Relaxed structures: Fm-3m Ag(100) on Pm-3m LaPd3(100)

2 cells of Ag(100) on 1 of LaPd3(100), with [010] along [010]; the film is strained by +2.5% and +2.5% in the plane and −3.4% along its normal. The learned potential PET-MAD placed the film on the substrate, for up to three pairs of terminations. DFT then relaxed up to 6 Å on each side of the interface, with the rest of the substrate held and the rest of the film rigid, and the same atoms of each slab alone.

The interface (Ag12La3Pd9), relaxed in r2SCAN+rVV10:
24
Lattice="4.1837 0 0 0 4.1837 0 0 0 35.84" pbc="T T F"
La 0 0.001 6.828
Pd 2.091 2.087 7.211
Pd 0.001 2.091 9.033
Pd 2.091 4.181 9.032
Pd 2.089 2.091 11.147
La 4.179 4.182 11.163
Pd 2.088 0 13.218
Pd 4.181 2.092 13.218
La 4.181 0.001 15.319
Pd 2.089 2.093 15.293
Pd 2.09 0.003 17.362
Pd 4.182 2.095 17.362
Ag 4.182 0.004 19.228
Ag 2.09 2.096 19.208
Ag 2.091 0.004 21.176
Ag 4.183 2.096 21.176
Ag 4.183 0.005 23.139
Ag 2.091 2.096 23.142
Ag 2.091 0.004 25.1
Ag 0 2.096 25.1
Ag 4.18 0.003 27.08
Ag 2.088 2.095 27.08
Ag 2.087 0.005 29.011
Ag 4.179 2.097 29.011

The strained slab of Fm-3m Ag(100) alone (Ag12), relaxed in r2SCAN+rVV10:
12
Lattice="4.1837 0 0 0 4.1837 0 0 0 23.04" pbc="T T F"
Ag 0 0.007 6.638
Ag 2.092 2.099 6.638
Ag 2.092 0.007 8.576
Ag 0.001 2.099 8.576
Ag 0.001 0.006 10.521
Ag 2.093 2.098 10.521
Ag 2.094 0.006 12.504
Ag 0.002 2.098 12.504
Ag 4.183 0.005 14.485
Ag 2.091 2.097 14.485
Ag 2.09 0.007 16.415
Ag 4.181 2.099 16.415

The interface (Ag12La3Pd9), relaxed in r2SCAN+rVV10:
24
Lattice="4.1837 0 0 0 4.1837 0 0 0 35.84" pbc="T T F"
Pd 4.179 2.089 6.719
Pd 2.089 4.179 6.719
La 0 4.183 8.637
Pd 2.09 2.09 8.74
Pd 0.002 2.092 10.799
Pd 2.091 4.183 10.797
La 0 0.001 12.824
Pd 2.092 2.093 12.877
Pd 2.092 0.004 14.971
Pd 0 2.096 14.971
La 0 0.007 16.943
Pd 2.092 2.099 17.141
Ag 2.092 0.009 19.314
Ag 0.001 2.101 19.314
Ag 0 0.01 21.3
Ag 2.092 2.102 21.268
Ag 2.092 0.011 23.235
Ag 0 2.102 23.235
Ag 0 0.011 25.185
Ag 2.092 2.103 25.185
Ag 2.089 0.009 27.166
Ag 4.181 2.101 27.166
Ag 4.179 0.011 29.096
Ag 2.088 2.103 29.096
